Relaxed structures from a DFT study of the reaction O-H* + O-BCl2* → (O)2BCl* + HCl (later ligand exchange; following O-H* + BCl3 → O-BCl2* + HCl; the grafted B is bonded to one O of the surface) on α-cristobalite SiO2(101) with 4.9 single silanols per nm²

They can include metastable forms and reference structures, such as a clean host or a free molecule. Learned potentials proposed many of the starting structures, and made any amorphous part.

A slab (BClH14O64Si32), relaxed in r2SCAN+rVV10 with the first 40 atoms held:
112
Lattice="12.8567 0 0 -2.0524 12.6918 0 0 0 22.5" pbc="T T F"
H 7.08 2.814 6
H 3.353 5.987 6
H -0.375 9.16 6
H 8.755 12.333 6
H 1.73 0.184 6.474
H 10.859 3.357 6.474
H 7.132 6.53 6.474
H 3.405 9.703 6.474
O 5.86 1.102 7.332
O 2.133 4.275 7.332
O 11.262 7.448 7.332
O 7.535 10.621 7.332
Si 6.589 2.542 7.355
Si 2.862 5.715 7.355
Si -0.866 8.888 7.355
Si 8.264 12.061 7.355
Si 2.254 0.295 7.843
O 9.267 0.518 7.774
Si 11.383 3.467 7.843
O 5.539 3.691 7.774
Si 7.656 6.64 7.843
O 1.812 6.864 7.774
Si 3.929 9.813 7.843
O 10.941 10.037 7.774
O 0 2.816 7.898
O 9.129 5.989 7.898
O 5.402 9.162 7.898
O 1.675 12.335 7.898
Si 5.232 0.017 8.345
O 2.383 1.84 8.29
Si 1.505 3.19 8.345
O 11.512 5.013 8.29
Si 10.634 6.363 8.345
O 7.785 8.186 8.29
Si 6.907 9.536 8.345
O 4.058 11.358 8.29
O 7.806 2.577 8.414
O 4.078 5.75 8.414
O 0.351 8.923 8.414
O 9.481 12.096 8.414
Si 1.649 8.063 8.846
Si 9.102 1.716 8.862
O 10.407 2.671 8.864
Si 5.378 4.892 8.852
O 6.679 5.85 8.863
O 2.95 9.022 8.865
Si 10.79 11.238 8.861
O -0.776 12.205 8.861
O 5.199 0.74 9.777
O 1.518 3.833 9.823
O 10.645 7.004 9.824
O 6.897 10.186 9.823
O 5.195 4.309 10.347
O 1.444 7.455 10.326
O 8.9 1.15 10.37
O 10.706 10.665 10.376
Si 4.546 0.547 11.225
O 0.003 2.231 11.251
Si 0.815 3.632 11.256
O 9.179 5.379 11.273
Si 9.969 6.794 11.271
O 5.465 8.58 11.323
Si 6.257 9.988 11.29
O 1.771 11.787 11.267
O 3.506 1.717 11.597
O -0.183 4.864 11.558
O 8.973 8.024 11.587
O 5.232 11.201 11.615
Si 1.935 7.69 11.849
Si 9.361 1.366 11.915
Si 5.659 4.562 11.88
Si -1.722 10.927 11.925
O 3.399 7.071 12.09
O 2.074 9.273 12.139
O 10.833 0.763 12.167
O 7.119 3.941 12.163
O 5.794 6.132 12.208
O -1.68 12.506 12.247
O 5.777 0.647 12.262
O 9.479 2.935 12.272
O -0.23 10.414 12.316
Si 12.375 1.173 12.388
O 1.956 3.663 12.404
Si 8.664 4.324 12.402
O 11.131 6.83 12.398
Si 4.93 7.483 12.398
O 7.458 10.038 12.373
Si 1.358 10.685 12.38
Si -0.402 5.962 12.733
Si 8.766 9.154 12.737
Si 4.937 12.359 12.702
Si 3.298 2.838 12.761
O 4.581 3.816 12.831
O 0.871 6.96 12.825
O 10.065 10.12 12.83
O 8.313 0.575 12.883
O 1.924 11.265 13.805
O -0.251 1.85 13.852
O 8.897 4.991 13.869
O 5.044 8.063 13.902
O -0.739 5.219 14.141
O 4.315 11.674 14.051
H 0.64 1.771 14.218
O 2.952 2.153 14.191
H 9.801 4.95 14.209
O 8.415 8.448 14.157
H -0.334 4.361 14.307
H 8.778 7.574 14.334
H 5.923 8.246 14.253
B 3.016 11.728 14.461
H 3.604 1.665 14.705
Cl 2.692 12.555 16.012

A slab (BClH14O64Si32), relaxed in r2SCAN+rVV10 with the first 40 atoms held:
112
Lattice="12.8567 0 0 -2.0524 12.6918 0 0 0 22.5" pbc="T T F"
H 7.08 2.814 6
H 3.353 5.987 6
H -0.375 9.16 6
H 8.755 12.333 6
H 1.73 0.184 6.474
H 10.859 3.357 6.474
H 7.132 6.53 6.474
H 3.405 9.703 6.474
O 5.86 1.102 7.332
O 2.133 4.275 7.332
O 11.262 7.448 7.332
O 7.535 10.621 7.332
Si 6.589 2.542 7.355
Si 2.862 5.715 7.355
Si -0.866 8.888 7.355
Si 8.264 12.061 7.355
Si 2.254 0.295 7.843
O 9.267 0.518 7.774
Si 11.383 3.467 7.843
O 5.539 3.691 7.774
Si 7.656 6.64 7.843
O 1.812 6.864 7.774
Si 3.929 9.813 7.843
O 10.941 10.037 7.774
O 0 2.816 7.898
O 9.129 5.989 7.898
O 5.402 9.162 7.898
O 1.675 12.335 7.898
Si 5.232 0.017 8.345
O 2.383 1.84 8.29
Si 1.505 3.19 8.345
O 11.512 5.013 8.29
Si 10.634 6.363 8.345
O 7.785 8.186 8.29
Si 6.907 9.536 8.345
O 4.058 11.358 8.29
O 7.806 2.577 8.414
O 4.078 5.75 8.414
O 0.351 8.923 8.414
O 9.481 12.096 8.414
Si 1.648 8.061 8.843
Si 9.102 1.716 8.861
O 10.406 2.671 8.865
Si 5.379 4.893 8.851
O 6.68 5.85 8.862
O 2.949 9.02 8.865
Si 10.791 11.238 8.862
O -0.777 12.207 8.859
O 5.207 0.727 9.785
O 1.513 3.83 9.825
O 10.641 7.005 9.824
O 6.898 10.192 9.82
O 1.432 7.43 10.312
O 8.895 1.149 10.367
O 5.201 4.322 10.351
O 10.72 10.665 10.379
Si 4.54 0.546 11.23
O -0.018 2.238 11.251
Si 0.803 3.633 11.254
O 9.175 5.386 11.28
Si 9.965 6.803 11.271
O 5.458 8.587 11.31
Si 6.25 9.996 11.284
O 1.731 11.805 11.265
O 3.517 1.741 11.577
O -0.188 4.871 11.557
O 8.969 8.034 11.586
O 5.219 11.206 11.603
Si 1.927 7.685 11.828
Si 9.348 1.365 11.912
Si 5.661 4.583 11.883
Si -1.717 10.933 11.932
O 3.393 7.068 12.068
O 2.065 9.272 12.077
O 10.819 0.759 12.165
O 7.115 3.956 12.178
O 5.795 6.152 12.219
O -1.686 12.515 12.244
O 5.754 0.626 12.288
O 9.471 2.936 12.264
Si 12.359 1.175 12.385
O 1.941 3.655 12.407
Si 8.665 4.328 12.407
O 11.128 6.839 12.398
Si 4.917 7.497 12.387
O 7.447 10.044 12.37
O -0.231 10.427 12.351
Si 1.364 10.684 12.376
Si 3.302 2.854 12.742
Si -0.406 5.971 12.731
Si 8.759 9.165 12.735
Si 4.926 12.352 12.707
O 4.573 3.844 12.829
O 0.869 6.966 12.819
O 10.057 10.131 12.828
O 8.296 0.582 12.879
O 2.015 11.201 13.781
O -0.272 1.851 13.851
O 8.908 4.984 13.876
O 4.993 8.099 13.886
O -0.743 5.229 14.139
O 4.393 11.632 14.073
H 0.607 1.746 14.235
O 2.993 2.156 14.179
H 9.816 4.953 14.206
O 8.409 8.463 14.157
H -0.331 4.376 14.311
H 8.789 7.6 14.348
H 5.857 8.3 14.26
B 3.162 11.252 14.52
H 3.719 1.824 14.71
Cl 3.027 10.861 16.238

A slab (BClH14O64Si32), relaxed in r2SCAN+rVV10 with the first 40 atoms held:
112
Lattice="12.8567 0 0 -2.0524 12.6918 0 0 0 22.5" pbc="T T F"
H 7.08 2.814 6
H 3.353 5.987 6
H -0.375 9.16 6
H 8.755 12.333 6
H 1.73 0.184 6.474
H 10.859 3.357 6.474
H 7.132 6.53 6.474
H 3.405 9.703 6.474
O 5.86 1.102 7.332
O 2.133 4.275 7.332
O 11.262 7.448 7.332
O 7.535 10.621 7.332
Si 6.589 2.542 7.355
Si 2.862 5.715 7.355
Si -0.866 8.888 7.355
Si 8.264 12.061 7.355
Si 2.254 0.295 7.843
O 9.267 0.518 7.774
Si 11.383 3.467 7.843
O 5.539 3.691 7.774
Si 7.656 6.64 7.843
O 1.812 6.864 7.774
Si 3.929 9.813 7.843
O 10.941 10.037 7.774
O 0 2.816 7.898
O 9.129 5.989 7.898
O 5.402 9.162 7.898
O 1.675 12.335 7.898
Si 5.232 0.017 8.345
O 2.383 1.84 8.29
Si 1.505 3.19 8.345
O 11.512 5.013 8.29
Si 10.634 6.363 8.345
O 7.785 8.186 8.29
Si 6.907 9.536 8.345
O 4.058 11.358 8.29
O 7.806 2.577 8.414
O 4.078 5.75 8.414
O 0.351 8.923 8.414
O 9.481 12.096 8.414
Si 1.647 8.063 8.845
Si 9.102 1.716 8.864
O 10.406 2.67 8.865
Si 5.377 4.892 8.852
O 6.679 5.848 8.864
O 2.951 9.02 8.866
Si 10.791 11.239 8.859
O -0.775 12.206 8.86
O 5.209 0.731 9.783
O 1.528 3.835 9.82
O 10.627 6.993 9.831
O 6.924 10.171 9.828
O 1.418 7.471 10.327
O 8.901 1.142 10.369
O 5.175 4.324 10.35
O 10.715 10.666 10.372
Si 4.569 0.508 11.232
O 0.016 2.213 11.225
Si 0.827 3.615 11.25
O 9.216 5.358 11.326
Si 9.988 6.784 11.299
O 5.474 8.545 11.303
Si 6.292 9.942 11.291
O 1.821 11.734 11.258
O 3.516 1.657 11.624
O -0.171 4.84 11.564
O 8.986 8.005 11.635
O 5.256 11.15 11.614
Si 1.943 7.659 11.842
Si 9.374 1.342 11.913
Si 5.661 4.531 11.882
Si -1.698 10.929 11.916
O 3.413 7.025 12.01
O 10.852 0.74 12.144
O 7.122 3.898 12.103
O 2.106 9.233 12.191
O -1.644 12.507 12.242
O 5.8 0.597 12.272
O 9.48 2.905 12.289
O 5.794 6.092 12.27
O -0.207 10.397 12.292
Si 12.391 1.163 12.37
O 1.973 3.63 12.392
Si 8.655 4.291 12.418
O 11.179 6.828 12.392
Si 4.932 7.448 12.369
O 7.464 9.973 12.398
Si 1.38 10.652 12.379
Si -0.38 5.934 12.745
Si 4.965 12.31 12.694
Si 3.304 2.799 12.768
O 4.596 3.764 12.832
O 0.909 6.916 12.834
Si 8.814 9.147 12.785
O 10.088 10.143 12.826
O 8.339 0.526 12.881
O -0.249 1.86 13.828
O 1.928 11.257 13.807
O 8.768 4.912 13.908
O 5.125 8.005 13.882
O 4.332 11.579 14.028
H 4.873 8.909 14.087
H 0.639 1.787 14.203
O 2.941 2.136 14.203
O -0.704 5.19 14.15
H -0.413 4.278 14.257
H 9.648 5.1 14.255
O 8.696 8.515 14.264
H 7.97 7.911 14.443
B 3.031 11.715 14.441
H 3.588 1.643 14.72
Cl 2.756 12.601 15.964

A slab (BClH14O64Si32), relaxed in r2SCAN+rVV10 with the first 40 atoms held:
112
Lattice="12.8567 0 0 -2.0524 12.6918 0 0 0 22.5" pbc="T T F"
H 7.08 2.814 6
H 3.353 5.987 6
H -0.375 9.16 6
H 8.755 12.333 6
H 1.73 0.184 6.474
H 10.859 3.357 6.474
H 7.132 6.53 6.474
H 3.405 9.703 6.474
O 5.86 1.102 7.332
O 2.133 4.275 7.332
O 11.262 7.448 7.332
O 7.535 10.621 7.332
Si 6.589 2.542 7.355
Si 2.862 5.715 7.355
Si -0.866 8.888 7.355
Si 8.264 12.061 7.355
Si 2.254 0.294 7.843
O 9.266 0.518 7.774
Si 11.383 3.467 7.843
O 5.539 3.691 7.774
Si 7.656 6.64 7.843
O 1.812 6.864 7.774
Si 3.929 9.813 7.843
O 10.942 10.037 7.774
O 0 2.816 7.898
O 9.129 5.989 7.898
O 5.402 9.162 7.898
O 1.675 12.335 7.898
Si 5.232 0.017 8.345
O 2.383 1.84 8.29
Si 1.505 3.19 8.345
O 11.512 5.013 8.29
Si 10.634 6.363 8.345
O 7.785 8.186 8.29
Si 6.907 9.536 8.345
O 4.058 11.358 8.29
O 7.806 2.577 8.414
O 4.078 5.75 8.414
O 0.351 8.923 8.414
O 9.48 12.096 8.414
Si 1.65 8.063 8.846
Si 9.102 1.716 8.863
O 10.406 2.671 8.865
Si 5.379 4.891 8.852
O 6.678 5.85 8.863
O 2.95 9.023 8.865
Si 10.789 11.238 8.86
O -0.776 12.205 8.861
O 5.201 0.742 9.776
O 1.516 3.832 9.825
O 10.641 7.004 9.825
O 6.896 10.191 9.821
O 5.198 4.308 10.347
O 1.448 7.455 10.327
O 8.902 1.145 10.368
O 10.706 10.66 10.373
Si 4.545 0.555 11.223
O -0.008 2.246 11.262
Si 0.813 3.641 11.259
O 9.175 5.388 11.284
Si 9.966 6.803 11.273
O 5.464 8.587 11.321
Si 6.254 9.995 11.288
O 1.765 11.798 11.265
O 3.508 1.729 11.592
O -0.176 4.882 11.559
O 8.974 8.037 11.589
O 5.228 11.207 11.612
Si 1.939 7.7 11.849
Si 9.361 1.366 11.913
Si 5.661 4.566 11.88
Si -1.72 10.931 11.92
O 3.402 7.08 12.098
O 2.079 9.283 12.129
O 10.832 0.763 12.173
O 7.118 3.944 12.17
O 5.796 6.138 12.2
O -1.676 12.513 12.228
O 5.774 0.652 12.262
O 9.479 2.937 12.258
O -0.23 10.417 12.315
Si 12.375 1.175 12.391
O 1.954 3.668 12.408
Si 8.666 4.325 12.406
O 11.131 6.841 12.399
Si 4.935 7.489 12.398
O 7.455 10.05 12.369
Si 1.358 10.692 12.376
Si -0.4 5.979 12.734
Si 8.764 9.169 12.736
Si 4.934 12.365 12.7
Si 3.299 2.845 12.76
O 4.579 3.827 12.831
O 0.873 6.976 12.827
O 10.065 10.131 12.83
O 8.311 0.58 12.882
O 1.924 11.268 13.802
O -0.247 1.829 13.863
O 8.904 4.972 13.879
O 5.061 8.065 13.902
O -0.742 5.243 14.144
O 4.314 11.679 14.05
H 0.649 1.76 14.218
O 2.958 2.155 14.188
H 9.811 4.938 14.211
H 5.944 8.239 14.248
O 8.399 8.474 14.159
H -0.287 4.421 14.354
H 8.819 7.639 14.385
B 3.015 11.726 14.462
H 3.613 1.669 14.701
Cl 2.69 12.538 16.02

A slab (BClH14O64Si32), relaxed in r2SCAN+rVV10 with the first 40 atoms held:
112
Lattice="12.8567 0 0 -2.0524 12.6918 0 0 0 22.5" pbc="T T F"
H 7.08 2.814 6
H 3.353 5.987 6
H -0.375 9.16 6
H 8.755 12.333 6
H 1.73 0.184 6.474
H 10.859 3.357 6.474
H 7.132 6.53 6.474
H 3.405 9.703 6.474
O 5.86 1.102 7.332
O 2.133 4.275 7.332
O 11.262 7.448 7.332
O 7.535 10.621 7.332
Si 6.589 2.542 7.355
Si 2.862 5.715 7.355
Si -0.866 8.888 7.355
Si 8.264 12.061 7.355
Si 2.254 0.294 7.843
O 9.266 0.518 7.774
Si 11.383 3.467 7.843
O 5.539 3.691 7.774
Si 7.656 6.64 7.843
O 1.812 6.864 7.774
Si 3.929 9.813 7.843
O 10.942 10.037 7.774
O 0 2.816 7.898
O 9.129 5.989 7.898
O 5.402 9.162 7.898
O 1.675 12.335 7.898
Si 5.232 0.017 8.345
O 2.383 1.84 8.29
Si 1.505 3.19 8.345
O 11.512 5.013 8.29
Si 10.634 6.363 8.345
O 7.785 8.186 8.29
Si 6.907 9.536 8.345
O 4.058 11.358 8.29
O 7.806 2.577 8.414
O 4.078 5.75 8.414
O 0.351 8.923 8.414
O 9.48 12.096 8.414
Si 1.649 8.063 8.846
Si 9.102 1.716 8.862
O 10.406 2.671 8.864
Si 5.379 4.891 8.852
O 6.679 5.85 8.863
O 2.949 9.023 8.865
Si 10.79 11.238 8.86
O -0.776 12.206 8.861
O 5.201 0.741 9.776
O 1.514 3.834 9.824
O 10.641 7.004 9.825
O 6.896 10.189 9.822
O 5.198 4.308 10.347
O 1.448 7.454 10.326
O 8.904 1.145 10.368
O 10.707 10.658 10.372
Si 4.543 0.558 11.223
O -0.011 2.25 11.262
Si 0.81 3.645 11.258
O 9.17 5.392 11.283
Si 9.963 6.806 11.272
O 5.459 8.591 11.325
Si 6.252 9.998 11.288
O 1.761 11.802 11.268
O 3.507 1.734 11.588
O -0.178 4.886 11.558
O 8.972 8.042 11.584
O 5.228 11.213 11.608
Si 1.937 7.702 11.848
Si 9.361 1.368 11.913
Si 5.659 4.568 11.88
Si -1.721 10.934 11.92
O 3.398 7.082 12.102
O 2.076 9.287 12.124
O 10.831 0.766 12.177
O 7.116 3.946 12.172
O 5.794 6.14 12.198
O -1.677 12.516 12.222
O 5.772 0.656 12.263
O 9.478 2.94 12.256
O -0.233 10.419 12.319
Si 12.374 1.178 12.391
O 1.952 3.673 12.406
Si 8.663 4.327 12.406
O 11.126 6.844 12.399
Si 4.932 7.49 12.399
O 7.452 10.051 12.371
Si 1.356 10.695 12.377
Si -0.403 5.983 12.733
Si 8.762 9.171 12.735
Si 4.933 12.368 12.699
Si 3.296 2.849 12.757
O 4.577 3.829 12.832
O 0.868 6.982 12.826
O 10.061 10.136 12.83
O 8.309 0.584 12.882
O 1.924 11.267 13.805
O -0.242 1.828 13.863
O 8.903 4.975 13.878
O 5.058 8.064 13.905
O 4.314 11.68 14.048
O -0.745 5.247 14.143
H 0.657 1.765 14.211
O 2.95 2.156 14.183
H 9.81 4.94 14.21
O 8.404 8.47 14.156
H 5.942 8.234 14.251
H -0.284 4.43 14.358
H 8.826 7.634 14.376
B 3.016 11.729 14.461
H 3.607 1.673 14.698
Cl 2.695 12.544 16.018
